Relaxed structures from a DFT study of these cases:
- an O vacancy near the interface of amorphous SiO2 on amorphous InGaZnO4
- an O vacancy with 2 N in place of 2 O beside it near the interface of amorphous SiO2 on amorphous InGaZnO4

They can include metastable forms and reference structures, such as a clean host or a free molecule. Learned potentials proposed many of the starting structures, and made any amorphous part.

A periodic cell (Ga20In20N2O147Si35Zn20, charge +2), relaxed in r2SCAN:
244
Lattice="11 0 0 0 11 0 0 0 26.3236" pbc="T T T"
Si 9.319 10.091 0.126
O 4.753 10.276 0.115
O 7.63 9.972 0.232
O 6.749 1.901 0.411
O 9.779 0.557 0.477
O 1.586 7.482 0.512
Zn 8.854 2.156 0.624
O 4.671 3.739 0.581
Zn 0.475 5.806 0.575
Ga 6.29 0.173 0.735
O 2.186 2.51 0.753
O 2.086 10.414 0.819
In 5.433 5.79 0.883
O 9.565 6.027 1.002
O 6.657 7.467 1.158
O 10.034 9.046 1.175
In 8.645 7.587 1.887
Ga 0.953 8.767 1.863
Zn 3.044 3.902 1.964
In 1.896 1.018 2.196
O 9.098 3.247 2.197
O 1.112 4.762 2.191
O 6.062 10.858 2.511
Zn 4.624 9.443 2.65
O 4.343 5.451 2.666
O 2.747 8.503 2.822
Ga 10.743 3.647 2.859
O 0.018 7.517 3.078
O 6.054 2.919 3.186
O 0.75 10.287 3.159
O 3.514 10.991 3.334
O 0.524 2.074 3.391
Zn 7.899 2.536 3.487
O 3.198 2.606 3.466
Zn 3.718 7.043 3.709
O 8.209 8.623 3.652
Ga 5.604 4.592 3.776
Zn 7.438 10.362 3.84
O 7.068 5.71 3.885
Zn 0.862 5.951 3.865
In 5.038 1.292 3.985
Ga 2.273 9.866 4.141
O 5.175 8.299 4.228
O 8.594 0.885 4.256
O 10.423 4.571 4.495
In 10.674 0.655 4.681
Zn 6.891 7.5 4.814
In 10.015 8.226 4.762
O 2.462 6.204 4.938
Ga 2.56 2.269 5.164
O 6.207 0.007 5.272
In 8.472 5.013 5.319
O 1.772 0.626 5.451
O 4.842 4.705 5.465
O 7.346 3.243 5.602
O 2.703 9.076 5.708
O 8.634 7.025 5.83
O 10.585 9.885 5.772
O 4.276 1.994 5.931
Zn 5.075 9.441 5.899
O 0.247 7.049 6.105
O 1.889 3.624 6.301
Zn 10.878 3.692 6.317
Ga 3.19 5.023 6.252
In 7.92 1.279 6.362
O 10.114 1.895 6.356
Ga 1.96 7.575 6.48
Ga 5.701 3.591 6.722
O 6.254 8.067 6.86
O 9.476 4.831 7.255
In 2.047 10.547 7.278
O 3.226 6.497 7.398
Ga 10.054 6.664 7.496
O 4.288 10.267 7.518
O 8.149 10.561 7.547
Ga 4.551 1.095 7.643
O 6.187 1.956 7.624
Zn 10.019 9.883 7.613
O 6.547 4.983 7.752
Zn 5.319 6.641 7.838
O 4.022 4.015 7.917
Ga 7.542 8.841 7.938
O 1.616 8.641 8.141
O 2.783 1.361 8.29
O 9.258 8.153 8.285
Zn 10.369 1.711 8.368
Ga 2.418 3.163 8.437
O 0.323 0.027 8.465
O 8.509 2.312 8.527
Ga 7.99 4.128 8.615
O 0.496 6.173 8.741
O 0.58 3.276 8.78
O 4.473 7.714 9.335
Ga 6.891 1.588 9.45
In 2.334 7.067 9.413
O 5.102 0.819 9.631
In 4.808 9.742 9.626
Ga 10.847 4.735 9.657
O 6.873 9.112 9.664
O 9.021 5.085 9.809
Zn 4.912 4.251 9.889
Zn 0.857 9.677 9.923
O 6.647 3.352 10.094
O 3.141 3.211 10.275
O 2.788 10.159 10.4
In 3.062 1.193 10.702
O 3.534 5.776 10.746
O 6.314 5.938 10.803
O 10.307 10.382 10.89
O 7.59 0.778 10.988
Ga 4.921 7.018 11.029
In 8.348 9.711 11.002
O 1.417 8.114 11.108
Ga 8.074 5.848 11.245
O 0.513 4.977 11.373
O 9.669 2.433 11.47
Zn 2.406 4.394 11.634
O 9.029 7.362 11.693
Ga 10.601 0.911 11.94
O 1.36 1.518 12.042
O 4.747 8.598 11.976
In 7.537 2.692 12.092
In 0.13 7.007 12.334
O 3.881 0.381 12.459
O 8.33 4.565 12.523
Zn 10.243 3.945 12.583
In 2.761 9.339 12.572
O 5.561 2.534 12.868
O 7.57 9.446 12.927
O 9.899 0.02 13.467
Si 4.889 1.151 13.457
O 2.026 6.955 13.474
Ga 5.728 9.132 13.548
N 2.641 4.143 13.56
Zn 8.498 7.857 13.6
O 10.523 5.505 13.771
O 10.398 8.387 13.781
O 1.353 10.231 13.808
O 5.963 0.038 13.912
Zn 7.92 0.125 13.958
O 10.761 2.675 14.029
In 1.822 2.002 14.085
O 8.162 2.032 14.11
O 6.458 7.527 14.197
Si 10.833 9.881 14.216
Si 2.456 5.666 14.262
O 4.029 9.2 14.479
In 4.668 3.812 14.59
O 3.983 1.799 14.659
O 6.31 4.926 14.855
Si 9.443 2.517 14.993
Si 9.755 5.427 15.2
O 8.484 6.478 15.208
Si 6.793 6.374 15.298
O 9.133 3.996 15.57
N 3.413 5.684 15.591
O 10.38 10.019 15.781
O 1.672 1.845 16.095
Si 3.985 9.55 16.081
O 9.728 1.533 16.239
O 10.941 5.756 16.239
O 5.365 10.323 16.412
O 7.871 10.776 16.396
O 2.712 10.419 16.531
Si 9.482 0.003 16.693
O 6.385 6.853 16.786
O 4.332 3.695 16.935
O 4.095 8.209 16.977
Si 6.48 0.117 17.224
Si 2.297 0.863 17.185
O 6.136 1.715 17.223
Si 3.448 5.09 17.178
O 1.954 4.825 17.737
Si 0.457 5.481 17.74
Si 5.186 7.317 17.78
Si 4.846 2.448 17.903
O 3.624 1.421 17.97
O 4.326 5.993 18.19
O 9.788 10.732 18.241
O 1.219 0.66 18.368
O 0.51 6.962 18.374
O 10.448 4.518 18.541
O 6.555 10.61 18.755
Si 10.821 0.612 19.148
O 5.861 8.078 19.051
O 10.047 2.022 19.313
O 5.279 3.079 19.321
O 2.584 8.059 19.593
Si 10.288 3.526 19.812
Si 1.148 7.342 19.794
Si 5.923 9.543 19.802
O 4.379 9.877 20.176
O 3.116 3.955 20.455
Si 4.704 3.808 20.648
O 1.364 5.985 20.625
O 0.182 8.353 20.591
O 0.106 10.973 20.592
O 0.64 3.48 20.68
O 9.077 4.058 20.761
O 5.285 5.31 20.843
Si 3.356 8.805 20.812
Si 1.768 4.515 21.124
O 6.716 9.636 21.201
Si 0.627 9.688 21.407
O 4.111 7.646 21.682
O 2.235 9.617 21.653
O 5.015 2.935 21.965
Si 5.036 6.366 22.049
Si 8.827 3.913 22.351
O 6.506 6.892 22.423
O 7.561 2.968 22.622
O 1.912 4.628 22.721
Si 6.796 10.285 22.71
O 6.105 0.75 22.795
O 10.928 9.71 22.844
O 8.939 7.974 22.865
Si 6.115 2.343 22.987
O 10.188 3.385 23.039
O 8.389 10.536 22.972
O 8.546 5.355 23.106
O 4.364 5.529 23.292
Si 7.866 6.844 23.251
Si 9.464 9.421 23.416
O 6.159 9.324 23.824
Si 2.926 5.035 23.897
O 5.72 2.769 24.51
Si 10.607 3.415 24.608
O 2.376 6.342 24.7
O 2.997 3.695 24.825
O 0.772 2.325 24.852
O 7.587 6.919 24.857
O 9.633 9.426 25.013
O 2.856 9.082 25.075
O 3.025 0.914 25.165
O 10.941 4.911 25.191
O 9.172 3.154 25.361
Si 2.279 2.362 25.454
In 8.733 5.254 25.631
In 6.215 8.452 25.642
Si 2.776 7.563 25.69
Si 3.159 10.457 25.914
Si 5.947 3.186 26.059
O 6.872 4.536 26.222
O 4.333 7.267 26.158

A periodic cell (Ga20In20N2O147Si35Zn20, charge +2), relaxed in r2SCAN:
244
Lattice="11 0 0 0 11 0 0 0 26.3236" pbc="T T T"
Si 9.289 10.087 0.114
O 7.597 9.968 0.198
O 4.715 10.266 0.173
O 6.736 1.904 0.405
O 9.737 0.545 0.509
O 1.562 7.476 0.503
O 4.665 3.73 0.632
Zn 0.464 5.798 0.578
Ga 6.279 0.176 0.734
Zn 8.822 2.146 0.674
O 2.168 2.506 0.777
O 2.036 10.409 0.822
In 5.419 5.785 0.873
O 9.551 5.998 1.023
O 6.661 7.448 1.144
O 10.006 9.026 1.145
In 8.646 7.565 1.913
Ga 0.932 8.77 1.851
Zn 3.041 3.898 1.98
In 1.896 1.02 2.21
O 9.071 3.245 2.226
O 1.11 4.766 2.192
O 6.089 10.867 2.511
Zn 4.631 9.445 2.587
O 4.348 5.454 2.663
O 2.72 8.494 2.791
Ga 10.725 3.662 2.856
O 10.986 7.53 3.076
O 6.06 2.917 3.183
O 0.741 10.281 3.172
O 3.529 10.972 3.301
O 0.508 2.084 3.377
O 3.217 2.566 3.44
Zn 7.902 2.554 3.555
Zn 3.723 7.049 3.675
O 8.207 8.612 3.671
Ga 5.617 4.593 3.767
Zn 7.445 10.357 3.846
O 7.081 5.721 3.892
Zn 0.861 5.967 3.851
In 5.05 1.281 3.979
Ga 2.293 9.849 4.108
O 5.165 8.316 4.165
O 8.605 0.871 4.278
O 10.374 4.63 4.453
In 10.694 0.645 4.669
Zn 6.868 7.5 4.795
In 10.02 8.242 4.786
O 2.466 6.24 4.913
Ga 2.578 2.269 5.147
O 6.213 10.989 5.274
O 1.797 0.619 5.426
O 4.853 4.704 5.443
In 8.439 5.031 5.373
O 7.37 3.217 5.579
O 2.737 9.094 5.689
O 10.537 9.909 5.814
O 4.284 1.953 5.94
O 8.659 7.039 5.889
Zn 5.057 9.431 5.862
O 1.843 3.666 6.094
O 0.276 7.093 6.124
Zn 10.902 3.72 6.203
Ga 3.169 4.994 6.214
O 10.187 1.912 6.322
In 7.968 1.276 6.371
Ga 2.005 7.581 6.439
Ga 5.67 3.573 6.73
O 6.232 8.021 6.78
In 2.093 10.58 7.243
O 9.549 4.817 7.255
O 3.225 6.492 7.362
Ga 10.07 6.681 7.493
O 4.304 10.247 7.525
O 6.216 1.95 7.638
O 8.108 10.556 7.602
Ga 4.605 1.068 7.673
O 6.634 4.955 7.663
Zn 10.018 9.944 7.68
O 3.971 4.025 7.769
Zn 5.347 6.534 7.785
Ga 7.547 8.779 7.833
O 1.724 8.678 8.161
Zn 10.513 1.79 8.319
O 9.271 8.175 8.297
O 0.405 0.066 8.447
O 2.874 1.367 8.407
O 8.601 2.249 8.405
Ga 2.6 3.191 8.632
Ga 8.041 4.065 8.563
O 0.751 3.312 8.839
O 0.48 6.223 8.777
O 4.569 7.581 9.315
Ga 7.036 1.446 9.402
In 2.389 7.02 9.356
Ga 10.874 4.734 9.631
O 6.86 8.92 9.572
In 4.848 9.641 9.596
O 5.215 0.725 9.664
O 9.037 5.056 9.785
Zn 1.01 9.648 9.858
O 6.915 3.248 10.031
O 3.37 3.212 10.431
O 2.965 10.074 10.597
O 10.33 10.148 10.698
In 3.166 1.123 10.755
Zn 5.235 3.844 10.76
O 3.407 5.888 10.85
In 8.389 9.485 10.815
O 7.769 0.604 10.901
Ga 4.949 6.889 11.015
O 1.43 8.085 11.039
O 6.258 5.654 11.127
O 9.79 2.354 11.184
Ga 8.105 5.678 11.298
O 0.543 4.994 11.377
Ga 10.553 0.752 11.604
O 1.279 1.369 11.746
Zn 2.494 4.471 11.703
O 8.993 7.26 11.665
In 7.819 2.624 11.977
O 4.771 8.448 12.001
In 0.081 6.995 12.162
O 5.717 2.588 12.352
Zn 10.472 3.736 12.441
O 8.631 4.492 12.568
In 2.702 8.941 12.644
O 7.558 9.358 12.732
O 3.627 1.053 12.828
O 9.921 10.947 13.23
Si 5.092 1.481 13.402
O 1.947 6.908 13.387
O 5.962 0.111 13.49
Ga 5.741 9.19 13.456
Zn 7.935 0.1 13.551
N 2.42 4.071 13.598
Zn 8.488 7.88 13.588
O 10.401 8.32 13.67
O 1.346 10.175 13.744
In 1.803 1.688 13.806
O 10.827 2.55 13.935
O 8.222 1.945 14.015
O 0.029 5.452 14.145
Si 10.796 9.84 14.078
Si 1.765 5.555 14.268
O 4.037 9.283 14.385
O 6.604 7.861 14.491
O 6.034 5.245 14.631
In 4.361 4.123 14.745
O 4.901 2.196 14.818
Si 9.515 2.421 14.889
O 8.488 6.343 15.04
Si 9.795 5.365 15.281
Si 6.79 6.465 15.301
O 9.217 3.898 15.482
N 2.832 5.557 15.604
O 10.232 9.959 15.606
O 2.07 1.834 15.797
Si 4.052 9.642 15.989
O 9.819 1.466 16.149
O 5.339 10.588 16.216
O 10.64 5.855 16.533
O 2.726 10.376 16.535
O 7.84 10.842 16.465
Si 9.456 10.961 16.617
O 4.323 8.298 16.827
O 6.438 6.681 16.873
Si 2.383 0.897 17.049
O 4.161 3.803 17.027
Si 6.432 0.227 17.203
Si 3.162 5.124 17.245
O 6.166 1.832 17.337
Si 5.2 7.304 17.743
O 3.651 1.426 17.937
Si 4.811 2.529 17.91
O 1.742 4.866 17.962
Si 0.232 5.506 17.973
O 1.163 0.892 18.1
O 4.113 6.13 18.075
O 9.889 10.655 18.133
O 0.286 6.971 18.623
O 10.261 4.464 18.694
O 6.379 10.578 18.686
Si 10.88 0.601 19.014
O 5.812 8.032 19.062
O 9.998 1.921 19.337
O 5.2 3.147 19.345
O 2.458 7.985 19.741
Si 5.818 9.522 19.774
Si 10.188 3.406 19.909
Si 1.013 7.309 20.006
O 4.269 9.819 20.157
O 0.341 10.925 20.39
O 3.03 3.976 20.482
Si 4.62 3.846 20.676
O 0.562 3.4 20.751
O 8.954 3.887 20.844
O 5.199 5.35 20.849
O 1.204 5.932 20.803
O 0.103 8.342 20.826
Si 3.291 8.773 20.893
Si 1.676 4.452 21.204
O 6.612 9.65 21.175
Si 0.626 9.748 21.444
O 4.093 7.659 21.769
O 2.212 9.599 21.779
O 4.951 2.975 21.988
Si 5.015 6.371 22.095
Si 8.755 3.868 22.441
O 6.502 6.87 22.443
Si 6.673 10.284 22.695
O 5.978 0.749 22.763
O 7.469 2.979 22.788
O 1.891 4.521 22.794
O 8.926 8.025 22.849
O 10.805 9.98 22.794
Si 6.007 2.332 23.026
O 8.253 10.56 22.984
O 10.129 3.342 23.098
O 8.558 5.368 23.107
Si 7.883 6.863 23.247
O 4.346 5.508 23.323
Si 9.396 9.502 23.391
O 6.045 9.318 23.813
Si 2.908 5.016 23.933
O 5.574 2.693 24.552
Si 10.593 3.407 24.652
O 2.351 6.351 24.684
O 0.765 2.323 24.875
O 2.988 3.71 24.901
O 7.616 6.951 24.855
O 9.615 9.475 24.981
O 2.838 9.083 25.084
O 3.011 0.91 25.189
O 10.929 4.917 25.193
O 9.174 3.162 25.434
Si 2.268 2.359 25.485
In 8.71 5.257 25.646
In 6.203 8.443 25.631
Si 2.756 7.56 25.687
Si 3.13 10.452 25.936
Si 5.903 3.171 26.064
O 6.815 4.539 26.13
O 4.314 7.26 26.153

A periodic cell (Ga20In20N2O147Si35Zn20, charge +3, net moment 1 μB), relaxed in r2SCAN:
244
Lattice="11 0 0 0 11 0 0 0 26.3236" pbc="T T T"
Si 9.273 10.083 0.109
O 7.587 9.971 0.201
O 4.699 10.256 0.214
O 6.744 1.904 0.408
O 9.72 0.545 0.527
O 1.566 7.474 0.506
O 4.679 3.733 0.634
Zn 0.472 5.8 0.575
Ga 6.27 0.179 0.732
Zn 8.815 2.151 0.688
O 2.184 2.511 0.779
O 2.014 10.403 0.822
In 5.43 5.783 0.861
O 9.55 5.974 1.02
O 6.676 7.441 1.138
O 9.999 9.034 1.144
Ga 0.941 8.779 1.845
In 8.655 7.556 1.913
Zn 3.049 3.906 1.978
In 1.884 1.025 2.204
O 9.063 3.234 2.248
O 1.109 4.771 2.194
O 6.083 10.886 2.516
Zn 4.608 9.463 2.555
O 4.353 5.471 2.658
O 2.717 8.505 2.797
Ga 10.73 3.675 2.865
O 10.977 7.531 3.059
O 6.059 2.94 3.183
O 0.733 10.282 3.182
O 3.517 10.988 3.291
O 0.487 2.08 3.363
O 3.208 2.581 3.447
Zn 7.89 2.573 3.592
Zn 3.728 7.064 3.671
O 8.213 8.628 3.663
Ga 5.618 4.619 3.765
Zn 7.429 10.357 3.841
O 7.085 5.743 3.901
Zn 0.866 5.982 3.853
In 5.037 1.3 3.958
Ga 2.291 9.864 4.114
O 5.167 8.347 4.159
O 8.578 0.876 4.283
O 10.373 4.642 4.457
In 10.693 0.654 4.676
Zn 6.871 7.524 4.793
In 10.032 8.263 4.771
O 2.472 6.255 4.912
Ga 2.583 2.276 5.157
O 6.206 10.993 5.26
O 1.795 0.628 5.433
O 4.851 4.715 5.439
In 8.443 5.06 5.382
O 7.381 3.233 5.57
O 2.764 9.112 5.692
O 10.544 9.921 5.815
O 4.293 1.951 5.935
O 8.674 7.069 5.897
Zn 5.03 9.428 5.865
O 1.841 3.673 6.101
O 0.287 7.12 6.112
Zn 10.9 3.733 6.212
Ga 3.167 5.007 6.211
O 10.172 1.925 6.319
In 7.984 1.309 6.39
Ga 2.015 7.601 6.451
Ga 5.659 3.592 6.729
O 6.236 8.043 6.779
O 9.551 4.841 7.259
In 2.093 10.591 7.257
O 3.246 6.503 7.36
Ga 10.071 6.716 7.477
O 4.334 10.256 7.532
O 6.214 1.981 7.634
O 8.121 10.574 7.574
Ga 4.617 1.075 7.677
O 6.632 4.971 7.659
Zn 10.023 9.953 7.679
O 3.965 4.022 7.763
Zn 5.347 6.559 7.781
Ga 7.543 8.815 7.836
O 1.747 8.682 8.155
Zn 10.508 1.785 8.324
O 9.264 8.192 8.325
O 2.884 1.361 8.403
O 8.591 2.279 8.422
O 0.399 0.067 8.461
Ga 2.588 3.186 8.618
Ga 8.037 4.098 8.566
O 0.5 6.249 8.745
O 0.734 3.314 8.824
O 4.586 7.6 9.322
Ga 7.024 1.523 9.4
In 2.416 7.016 9.361
Ga 10.885 4.771 9.588
O 6.884 8.979 9.585
In 4.856 9.66 9.634
O 5.264 0.735 9.681
O 9.047 5.06 9.785
Zn 1.018 9.628 9.868
O 6.89 3.291 10.069
O 3.33 3.196 10.412
O 2.952 10.094 10.59
Zn 5.173 3.895 10.728
In 3.097 1.135 10.775
O 3.461 5.828 10.824
In 8.468 9.327 10.834
O 10.351 10.105 10.758
O 7.806 0.676 10.921
Ga 4.957 6.896 11.021
O 1.458 8.045 11.038
O 6.28 5.681 11.139
O 9.598 2.158 11.227
Ga 8.117 5.687 11.289
O 0.511 4.955 11.356
Ga 10.561 0.67 11.722
Zn 2.473 4.453 11.711
O 9.019 7.259 11.657
O 1.212 1.464 11.763
O 4.774 8.47 11.975
In 7.689 2.698 12.099
In 0.114 6.966 12.192
O 5.615 2.627 12.389
Zn 10.448 3.676 12.38
O 8.655 4.495 12.553
In 2.708 8.925 12.659
O 7.569 9.367 12.724
O 3.571 1.025 12.835
O 9.901 10.903 13.322
O 5.949 0.118 13.427
Si 5.031 1.461 13.42
O 1.981 6.88 13.386
Ga 5.751 9.185 13.442
Zn 7.92 0.081 13.646
N 2.463 4.065 13.62
Zn 8.493 7.887 13.617
O 10.401 8.277 13.701
O 1.338 10.124 13.717
In 1.824 1.835 13.832
O 10.782 2.538 13.891
O 8.185 1.948 14.058
O 0.049 5.436 14.141
Si 10.814 9.791 14.129
Si 1.787 5.533 14.27
O 4.059 9.264 14.377
O 6.612 7.834 14.463
O 6.082 5.209 14.609
In 4.403 4.107 14.719
O 4.833 2.14 14.845
Si 9.508 2.414 14.9
O 8.507 6.33 15.046
Si 9.82 5.359 15.288
Si 6.807 6.444 15.292
O 9.237 3.893 15.495
N 2.84 5.582 15.636
O 10.284 9.911 15.667
O 1.99 1.839 15.833
Si 4.067 9.632 15.982
O 9.846 1.441 16.132
O 5.373 10.554 16.198
O 7.862 10.833 16.425
O 10.676 5.845 16.532
O 2.744 10.383 16.501
Si 9.481 10.943 16.629
O 4.315 8.284 16.824
O 6.431 6.668 16.854
O 4.172 3.797 17.011
Si 2.373 0.885 17.052
Si 6.456 0.213 17.185
O 6.176 1.816 17.322
Si 3.179 5.109 17.278
Si 5.206 7.299 17.739
O 3.655 1.419 17.917
Si 4.82 2.515 17.894
O 1.755 4.838 17.978
Si 0.253 5.504 17.981
O 1.178 0.832 18.129
O 4.127 6.122 18.092
O 9.867 10.665 18.16
O 0.324 6.973 18.616
O 10.261 4.486 18.706
O 6.418 10.566 18.668
Si 10.878 0.598 19.035
O 5.83 8.03 19.049
O 10.017 1.937 19.328
O 5.203 3.138 19.329
O 2.486 8.003 19.729
Si 5.846 9.519 19.761
Si 10.193 3.417 19.913
Si 1.047 7.318 19.999
O 4.3 9.829 20.145
O 0.314 10.937 20.428
O 3.038 3.954 20.488
Si 4.631 3.835 20.665
O 0.56 3.418 20.764
O 5.201 5.344 20.839
O 1.251 5.943 20.799
O 0.133 8.344 20.823
O 8.955 3.884 20.853
Si 3.317 8.789 20.882
Si 1.692 4.455 21.204
O 6.638 9.642 21.166
Si 0.645 9.748 21.453
O 4.114 7.669 21.759
O 2.237 9.617 21.766
O 4.973 2.971 21.981
Si 5.024 6.371 22.078
Si 8.761 3.86 22.447
O 6.517 6.858 22.429
Si 6.695 10.279 22.683
O 5.997 0.741 22.758
O 7.481 2.974 22.815
O 1.897 4.521 22.798
O 8.943 8.015 22.848
O 10.839 9.952 22.818
Si 6.016 2.323 23.023
O 8.277 10.554 22.969
O 10.131 3.326 23.111
O 8.572 5.359 23.13
Si 7.891 6.86 23.238
O 4.355 5.517 23.316
Si 9.412 9.494 23.384
O 6.067 9.318 23.809
Si 2.923 5.014 23.927
O 5.574 2.676 24.553
Si 10.616 3.397 24.652
O 2.358 6.338 24.697
O 7.62 6.954 24.849
O 0.787 2.318 24.879
O 3.008 3.708 24.899
O 9.606 9.479 24.982
O 2.841 9.079 25.089
O 3.026 0.905 25.204
O 10.935 4.917 25.187
Si 2.291 2.359 25.486
O 9.214 3.16 25.472
In 8.714 5.263 25.617
In 6.21 8.436 25.62
Si 2.763 7.555 25.688
Si 3.122 10.445 25.944
Si 5.909 3.168 26.055
O 6.829 4.531 26.117
O 4.323 7.263 26.156

A periodic cell (Ga20In20N2O147Si35Zn20, charge +3, net moment 1 μB), relaxed in r2SCAN:
244
Lattice="11 0 0 0 11 0 0 0 26.3236" pbc="T T T"
Si 9.301 10.1 0.106
O 7.612 9.992 0.182
O 4.701 10.278 0.161
O 9.755 0.56 0.517
O 6.733 1.917 0.48
Zn 0.463 5.801 0.538
O 1.542 7.488 0.516
Zn 8.837 2.162 0.641
O 4.642 3.77 0.624
Ga 6.265 0.175 0.721
O 2.146 2.522 0.738
O 2.03 10.413 0.825
In 5.403 5.818 0.916
O 9.555 6.017 0.998
O 6.642 7.486 1.162
O 9.995 9.052 1.167
In 8.633 7.573 1.89
Ga 0.907 8.777 1.852
Zn 3.019 3.906 1.953
In 1.875 1.034 2.18
O 9.081 3.287 2.185
O 1.098 4.79 2.182
O 6.034 10.854 2.497
Zn 4.579 9.446 2.59
O 4.301 5.476 2.689
O 2.684 8.502 2.815
Ga 10.726 3.688 2.855
O 10.954 7.544 3.091
O 5.994 2.939 3.181
O 0.691 10.283 3.177
O 3.483 10.979 3.324
O 0.49 2.099 3.359
O 3.157 2.578 3.429
Zn 7.845 2.613 3.454
O 8.158 8.604 3.644
Zn 3.665 7.058 3.716
Ga 5.561 4.609 3.786
Zn 0.847 5.992 3.83
Zn 7.44 10.365 3.775
O 7.026 5.729 3.901
In 5.014 1.282 3.968
Ga 2.241 9.863 4.123
O 8.546 0.938 4.156
O 5.11 8.328 4.203
O 10.387 4.636 4.478
In 10.625 0.662 4.613
Zn 6.836 7.516 4.793
In 9.967 8.269 4.777
O 2.41 6.226 4.962
Ga 2.5 2.238 5.124
O 6.24 10.995 5.239
In 8.434 5.048 5.342
O 1.685 0.598 5.427
O 4.79 4.672 5.467
O 7.338 3.264 5.558
O 2.598 9.09 5.714
O 10.109 10.019 5.786
O 4.19 1.907 5.895
O 8.62 7.045 5.881
Zn 5.058 9.459 5.853
O 1.848 3.613 6.217
Ga 3.135 4.982 6.241
O 0.211 7.199 6.169
In 7.93 1.274 6.252
O 10.109 1.944 6.263
Zn 10.87 3.748 6.264
Ga 1.958 7.567 6.508
Ga 5.684 3.589 6.719
O 6.199 8.058 6.816
O 9.474 4.861 7.285
In 2.026 10.564 7.265
O 3.164 6.438 7.419
O 6.169 1.906 7.488
Ga 9.98 6.739 7.494
O 4.261 10.233 7.477
Ga 4.525 1.068 7.623
O 6.56 4.997 7.683
Zn 9.895 9.999 7.699
Zn 5.296 6.601 7.824
O 7.897 10.708 7.785
O 4.02 3.964 7.907
Ga 7.44 8.851 7.918
O 1.713 8.676 8.241
O 2.786 1.315 8.343
Zn 10.456 1.771 8.265
O 9.174 8.248 8.307
O 0.313 0.047 8.438
O 8.582 2.286 8.364
Ga 2.475 3.119 8.539
Ga 7.985 4.077 8.54
O 0.638 3.326 8.755
O 0.366 6.255 8.794
Ga 7.032 1.241 9.125
O 4.452 7.619 9.348
In 2.298 6.98 9.431
O 5.148 0.721 9.572
Ga 10.795 4.732 9.631
In 4.77 9.658 9.57
O 6.783 8.9 9.656
O 6.717 3.161 9.814
O 8.953 4.922 9.896
Zn 0.984 9.624 9.934
Zn 5.016 4.101 9.977
O 3.244 3.163 10.338
O 7.748 0.552 10.703
O 2.96 10.101 10.703
In 3.199 1.148 10.845
O 3.441 5.755 10.79
In 8.382 9.482 10.844
O 10.342 10.167 10.811
O 6.218 5.698 10.857
Ga 4.896 6.905 11.032
O 1.435 8.032 11.15
O 9.832 2.395 11.309
O 0.496 4.968 11.338
Ga 7.99 5.675 11.335
In 7.784 2.502 11.527
Zn 2.377 4.356 11.631
Ga 10.602 0.78 11.697
O 8.936 7.198 11.755
O 1.318 1.405 11.852
O 4.765 8.382 12.119
In 0.074 6.93 12.281
O 5.93 2.545 12.494
Zn 10.329 3.836 12.567
O 8.171 4.33 12.607
In 2.719 8.982 12.712
O 7.584 9.413 12.762
O 3.689 1.189 12.943
O 9.935 0.051 13.35
Si 5.168 1.498 13.523
O 2.062 6.939 13.533
Ga 5.767 9.181 13.536
O 5.965 0.083 13.591
N 2.337 4.069 13.56
Zn 8.543 7.952 13.64
Zn 7.942 0.122 13.693
O 10.441 8.412 13.678
O 10.502 5.49 13.758
O 1.387 10.245 13.78
In 1.834 1.738 13.908
O 10.865 2.653 14.086
Si 10.843 9.911 14.134
O 8.229 1.993 14.183
In 6.819 3.658 14.286
Si 2.403 5.602 14.291
O 4.064 9.245 14.478
O 6.74 8.038 14.673
O 6.209 5.465 14.828
O 5.256 2.38 14.864
Si 9.569 2.464 15.02
Si 9.81 5.412 15.21
O 8.626 6.538 15.336
O 9.037 3.979 15.455
Si 6.957 6.677 15.53
N 3.234 5.565 15.7
O 10.352 10.033 15.681
O 2.213 1.796 15.869
Si 4.105 9.601 16.087
O 0.031 5.542 16.238
O 9.851 1.537 16.292
O 5.4 10.549 16.283
O 7.924 10.807 16.473
O 2.779 10.331 16.63
Si 9.531 10.989 16.696
O 4.382 8.261 16.937
Si 2.487 0.867 17.138
O 6.599 6.844 17.084
O 4.412 3.712 17.201
Si 6.524 0.161 17.256
Si 3.489 5.007 17.323
O 6.304 1.763 17.418
Si 0.492 5.404 17.784
O 1.98 4.742 17.857
Si 5.28 7.331 17.908
O 3.779 1.33 18.02
Si 4.948 2.435 18.038
O 1.238 0.913 18.157
O 4.293 6.081 18.209
O 9.946 10.688 18.21
O 0.527 6.923 18.326
O 10.432 4.488 18.57
O 6.491 10.508 18.73
Si 10.943 0.657 19.067
O 10.064 1.989 19.337
O 5.828 8.036 19.254
O 5.328 2.953 19.523
O 2.567 8.069 19.588
Si 10.275 3.496 19.846
Si 1.125 7.348 19.761
Si 5.885 9.552 19.882
O 4.341 9.88 20.259
O 3.11 3.987 20.454
O 0.148 8.372 20.532
O 0.374 10.995 20.458
O 1.321 5.995 20.609
O 0.624 3.488 20.721
Si 4.678 3.774 20.745
O 9.036 4.016 20.763
Si 3.334 8.764 20.846
O 5.305 5.264 20.91
Si 1.756 4.538 21.125
O 6.703 9.715 21.254
Si 0.638 9.69 21.357
O 4.082 7.59 21.69
O 2.207 9.505 21.736
O 4.874 2.959 22.121
Si 5.041 6.351 22.081
Si 8.768 3.915 22.351
O 6.5 6.925 22.434
O 7.465 3.025 22.639
O 1.921 4.67 22.72
O 10.833 9.828 22.728
Si 6.731 10.325 22.775
O 6.038 0.783 22.87
O 8.922 8.017 22.876
O 10.117 3.355 23.042
Si 6.044 2.373 23.061
O 8.544 5.377 23.093
O 8.311 10.578 23.082
Si 7.866 6.867 23.248
O 4.38 5.548 23.357
Si 9.435 9.475 23.408
O 6.061 9.34 23.849
Si 2.929 5.038 23.911
O 5.706 2.783 24.597
Si 10.57 3.399 24.596
O 2.356 6.323 24.74
O 0.744 2.322 24.834
O 2.98 3.686 24.822
O 7.585 6.929 24.859
O 9.696 9.474 24.998
O 2.82 9.079 25.087
O 2.99 0.907 25.172
O 10.898 4.904 25.169
Si 2.25 2.36 25.442
O 9.146 3.147 25.38
In 8.703 5.255 25.624
In 6.188 8.441 25.639
Si 2.746 7.564 25.706
Si 3.116 10.455 25.924
Si 5.932 3.206 26.133
O 4.3 7.286 26.195
O 6.864 4.551 26.3
